Relaxed structures: Fm-3m LiF(100) on R-3m Ba3As2O8(01-15)

8 cells of LiF(100) on 1 of Ba3As2O8(01-15), with [01-1] along [2-1-10]; the film is strained by +2.5% and −2.8% in the plane and +0.2% along its normal. The learned potential PET-MAD placed the film on the substrate, for up to three pairs of terminations. DFT then relaxed up to 6 Å on each side of the interface, with the rest of the substrate held and the rest of the film rigid, and the same atoms of each slab alone.

The interface (12 As, 18 Ba, 72 F, 72 Li and 48 O atoms), relaxed in r2SCAN+rVV10:
222
Lattice="5.7519 0 0 -2.8759 10.9032 0 0 0 50.4" pbc="T T F"
O 0.492 1.593 7.081
O 1.396 5.026 7.22
O 4.266 4.905 7.36
O 2.938 9.747 7.721
Ba 2.684 2.911 8.108
As -0.015 5.18 8.112
As 0.116 0.473 8.253
Ba 2.878 6.998 8.27
Ba 0.034 9.496 8.357
O -0.046 6.857 8.564
O 4.377 0.803 9.037
O 1.388 0.635 9.405
O 0.128 4.241 9.524
O 2.894 5.574 10.36
O -1.466 8.676 10.428
O 1.502 8.688 10.39
O 2.883 2.832 10.887
Ba -0.01 2.379 11.286
Ba 0.005 6.601 11.414
As 2.885 8.911 11.353
Ba 2.875 0.056 11.608
As 2.877 4.397 11.564
O 2.851 10.505 11.946
O 1.488 4.592 12.53
O 4.264 4.592 12.53
O 2.876 7.814 12.632
O 0 9.249 13.507
O 1.488 1.567 13.61
O 4.264 1.567 13.61
O 0 6.554 14.2
As 2.876 1.802 14.571
Ba 2.876 6.142 14.595
Ba 2.876 10.428 14.684
Ba 0 3.81 14.773
As 0 8.15 14.798
O 2.876 3.398 15.168
O -1.388 8.385 15.759
O 1.388 8.385 15.759
O 2.876 0.703 15.861
O 0 2.138 16.736
O -1.388 5.36 16.839
O 1.388 5.36 16.839
O 2.876 10.347 17.429
As 0 5.595 17.8
Ba 0 9.935 17.825
Ba 2.876 3.317 17.913
As 0 1.04 18.027
Ba 2.876 7.603 18.002
O 0 7.191 18.397
O 1.388 1.275 18.988
O 4.364 1.275 18.988
O 0 4.496 19.09
O 2.876 5.931 19.966
O -1.488 9.153 20.068
O 1.488 9.153 20.068
O 2.888 3.261 20.656
Ba -0.022 2.82 21.004
As 2.876 9.348 21.03
Ba 2.872 0.466 21.224
Ba -0.004 7.123 21.164
As 2.863 4.849 21.26
O 0 0.016 21.682
O 1.477 5.073 22.212
O 4.228 5.086 22.247
O 2.897 8.179 22.245
O 0.049 9.445 22.931
O 1.437 2.16 23.179
O 4.225 2.136 23.334
O 0.057 6.912 24.056
As 2.782 2.271 24.218
Ba 2.925 6.757 24.339
Ba 0.054 0.064 24.428
Ba -0.024 4.22 24.362
As 0.076 8.602 24.387
O 2.711 3.791 24.992
O 2.661 0.942 25.229
O 1.524 8.875 25.204
O -1.326 8.886 25.258
F -0.032 2.329 26.421
Li 2.089 3.75 26.948
F 0.479 4.977 27.019
Li 2.01 0.862 27.075
Li -1.135 9.1 27.193
Li 1.682 9.053 27.173
F -2.54 10.591 27.238
F 3.364 5.09 27.318
Li 4.558 0.946 27.371
Li 4.647 3.604 27.404
F 3.151 7.675 27.38
F 3.194 2.346 27.504
Li 1.731 6.405 27.543
Li -1.091 6.451 27.518
F 0.31 7.66 27.466
F 0.375 10.432 27.467
F 4.711 0.98 29.339
F 4.752 3.657 29.318
Li -2.525 10.482 29.255
Li 0.331 10.453 29.337
F 1.759 0.951 29.372
Li 3.181 2.281 29.368
F 1.775 3.67 29.375
Li 3.241 4.997 29.369
F -1.067 6.346 29.399
F 1.787 6.345 29.4
Li 0.335 7.8 29.38
Li 3.204 7.788 29.362
F -1.126 9.105 29.366
F 1.795 9.111 29.386
Li 0.401 2.285 29.504
Li 0.388 4.994 29.454
Li -1.102 9.12 31.349
Li 1.798 9.123 31.349
Li 1.791 0.908 31.361
Li 4.67 0.915 31.353
F 0.36 2.303 31.391
F 3.241 2.3 31.353
Li 1.811 3.661 31.383
Li 4.671 3.655 31.386
F 0.36 5.015 31.387
F 3.244 5.008 31.362
Li -1.084 6.394 31.37
Li 1.797 6.395 31.376
F 0.351 7.749 31.366
F 3.229 7.739 31.368
F -2.525 10.48 31.372
F 0.353 10.48 31.353
F 1.796 0.933 33.359
F 4.672 0.933 33.359
Li 0.358 2.296 33.359
Li 3.233 2.296 33.359
F 1.796 3.659 33.359
F 4.672 3.659 33.359
Li 0.358 5.022 33.359
Li 3.234 5.022 33.359
F -1.08 6.385 33.359
F 1.796 6.385 33.359
Li 0.358 7.748 33.359
Li 3.233 7.748 33.359
F -1.08 9.111 33.359
F 1.796 9.111 33.359
Li -2.518 10.473 33.359
Li 0.358 10.473 33.359
Li 1.796 0.933 35.347
Li 4.672 0.933 35.347
F 0.358 2.296 35.347
F 3.233 2.296 35.347
Li 1.796 3.659 35.347
Li 4.672 3.659 35.347
F 0.358 5.022 35.347
F 3.234 5.022 35.347
Li -1.08 6.385 35.347
Li 1.796 6.385 35.347
F 0.358 7.748 35.347
F 3.233 7.748 35.347
Li -1.08 9.111 35.347
Li 1.796 9.111 35.347
F -2.518 10.473 35.347
F 0.358 10.473 35.347
F 1.796 0.933 37.335
F 4.672 0.933 37.335
Li 0.358 2.296 37.335
Li 3.233 2.296 37.335
F 1.796 3.659 37.335
F 4.672 3.659 37.335
Li 0.358 5.022 37.335
Li 3.234 5.022 37.335
F -1.08 6.385 37.335
F 1.796 6.385 37.335
Li 0.358 7.748 37.335
Li 3.233 7.748 37.335
F -1.08 9.111 37.335
F 1.796 9.111 37.335
Li -2.518 10.473 37.335
Li 0.358 10.473 37.335
Li 1.796 0.933 39.323
Li 4.672 0.933 39.323
F 0.358 2.296 39.323
F 3.233 2.296 39.323
Li 1.796 3.659 39.323
Li 4.672 3.659 39.323
F 0.358 5.022 39.323
F 3.234 5.022 39.323
Li -1.08 6.385 39.323
Li 1.796 6.385 39.323
F 0.358 7.748 39.323
F 3.233 7.748 39.323
Li -1.08 9.111 39.323
Li 1.796 9.111 39.323
F -2.518 10.473 39.323
F 0.358 10.473 39.323
F 1.798 0.933 41.313
F 4.674 0.933 41.313
Li 0.361 2.297 41.322
Li 3.237 2.297 41.322
F 1.798 3.659 41.313
F 4.674 3.659 41.313
Li 0.361 5.023 41.322
Li 3.237 5.023 41.322
F -1.078 6.384 41.313
F 1.798 6.384 41.313
Li 0.361 7.749 41.322
Li 3.237 7.749 41.322
F -1.078 9.11 41.313
F 1.798 9.11 41.313
Li -2.514 10.475 41.322
Li 0.361 10.475 41.322
Li 1.797 0.93 43.257
Li 4.673 0.93 43.257
F 0.362 2.296 43.339
F 3.238 2.296 43.339
Li 1.797 3.656 43.257
Li 4.673 3.656 43.257
F 0.362 5.022 43.339
F 3.238 5.022 43.339
Li -1.079 6.382 43.257
Li 1.797 6.382 43.257
F 0.362 7.748 43.339
F 3.238 7.748 43.339
Li -1.079 9.107 43.257
Li 1.797 9.107 43.257
F -2.514 10.473 43.339
F 0.362 10.473 43.339

The strained slab of Fm-3m LiF(100) alone (72 F and 72 Li atoms), relaxed in r2SCAN+rVV10:
144
Lattice="5.7519 0 0 -2.8759 10.9032 0 0 0 30.24" pbc="T T F"
F 0.364 2.297 7.143
F 3.24 2.296 7.142
F 0.362 5.022 7.143
F 3.239 5.022 7.142
F 0.363 7.748 7.142
F 3.239 7.748 7.143
F -2.514 10.474 7.142
F 0.362 10.473 7.142
Li 1.796 0.932 7.201
Li 4.671 0.932 7.202
Li 1.799 3.658 7.201
Li 4.676 3.658 7.202
Li -1.081 6.383 7.202
Li 1.795 6.383 7.201
Li -1.076 9.11 7.202
Li 1.8 9.109 7.201
Li 0.361 2.296 9.144
Li 3.237 2.296 9.144
Li 0.361 5.022 9.144
Li 3.236 5.021 9.145
Li 0.361 7.747 9.142
Li 3.237 7.748 9.142
Li -2.516 10.474 9.143
Li 0.361 10.474 9.144
F 1.8 0.934 9.155
F 4.676 0.934 9.155
F 1.801 3.66 9.155
F 4.677 3.66 9.155
F -1.075 6.385 9.155
F 1.8 6.385 9.155
F -1.075 9.111 9.155
F 1.801 9.111 9.155
Li 1.798 0.934 11.144
Li 4.674 0.935 11.144
F 0.362 2.298 11.144
F 3.238 2.298 11.144
Li 1.798 3.66 11.144
Li 4.674 3.661 11.143
F 0.362 5.023 11.143
F 3.238 5.024 11.143
Li -1.078 6.387 11.143
Li 1.797 6.388 11.143
F 0.362 7.749 11.143
F 3.238 7.749 11.143
Li -1.078 9.111 11.143
Li 1.798 9.113 11.143
F -2.514 10.475 11.143
F 0.362 10.475 11.143
F 1.799 0.936 13.135
F 4.675 0.936 13.135
Li 0.361 2.299 13.135
Li 3.237 2.299 13.135
F 1.799 3.662 13.135
F 4.675 3.662 13.135
Li 0.361 5.024 13.135
Li 3.237 5.024 13.135
F -1.077 6.387 13.135
F 1.799 6.387 13.135
Li 0.361 7.75 13.135
Li 3.237 7.75 13.135
F -1.077 9.113 13.135
F 1.799 9.113 13.135
Li -2.515 10.476 13.135
Li 0.361 10.476 13.135
Li 1.799 0.936 15.122
Li 4.675 0.936 15.122
F 0.361 2.299 15.122
F 3.237 2.299 15.122
Li 1.799 3.662 15.122
Li 4.675 3.662 15.122
F 0.361 5.024 15.122
F 3.237 5.024 15.122
Li -1.077 6.387 15.122
Li 1.799 6.387 15.122
F 0.361 7.75 15.122
F 3.237 7.75 15.122
Li -1.077 9.113 15.122
Li 1.799 9.113 15.122
F -2.515 10.476 15.122
F 0.361 10.476 15.122
F 1.799 0.936 17.11
F 4.675 0.936 17.11
Li 0.361 2.299 17.11
Li 3.237 2.299 17.11
F 1.799 3.662 17.11
F 4.675 3.662 17.11
Li 0.361 5.024 17.11
Li 3.237 5.024 17.11
F -1.077 6.387 17.11
F 1.799 6.387 17.11
Li 0.361 7.75 17.11
Li 3.237 7.75 17.11
F -1.077 9.113 17.11
F 1.799 9.113 17.11
Li -2.515 10.476 17.11
Li 0.361 10.476 17.11
Li 1.799 0.936 19.098
Li 4.675 0.936 19.098
F 0.361 2.299 19.098
F 3.237 2.299 19.098
Li 1.799 3.662 19.098
Li 4.675 3.662 19.098
F 0.361 5.024 19.098
F 3.237 5.024 19.098
Li -1.077 6.387 19.098
Li 1.799 6.387 19.098
F 0.361 7.75 19.098
F 3.237 7.75 19.098
Li -1.077 9.113 19.098
Li 1.799 9.113 19.098
F -2.515 10.476 19.098
F 0.361 10.476 19.098
F 1.801 0.935 21.088
F 4.677 0.935 21.088
Li 0.365 2.3 21.097
Li 3.241 2.3 21.097
F 1.801 3.661 21.088
F 4.677 3.661 21.088
Li 0.365 5.026 21.097
Li 3.241 5.026 21.097
F -1.075 6.387 21.088
F 1.801 6.387 21.088
Li 0.365 7.752 21.097
Li 3.241 7.752 21.097
F -1.075 9.113 21.088
F 1.801 9.113 21.088
Li -2.511 10.478 21.097
Li 0.365 10.478 21.097
Li 1.8 0.933 23.032
Li 4.676 0.933 23.032
Li 1.8 3.659 23.032
Li 4.676 3.659 23.032
Li -1.076 6.384 23.032
Li 1.8 6.384 23.032
Li -1.076 9.11 23.032
Li 1.8 9.11 23.032
F 0.366 2.299 23.114
F 3.241 2.299 23.114
F 0.366 5.025 23.114
F 3.241 5.025 23.114
F 0.366 7.75 23.114
F 3.241 7.75 23.114
F -2.51 10.476 23.114
F 0.365 10.476 23.114
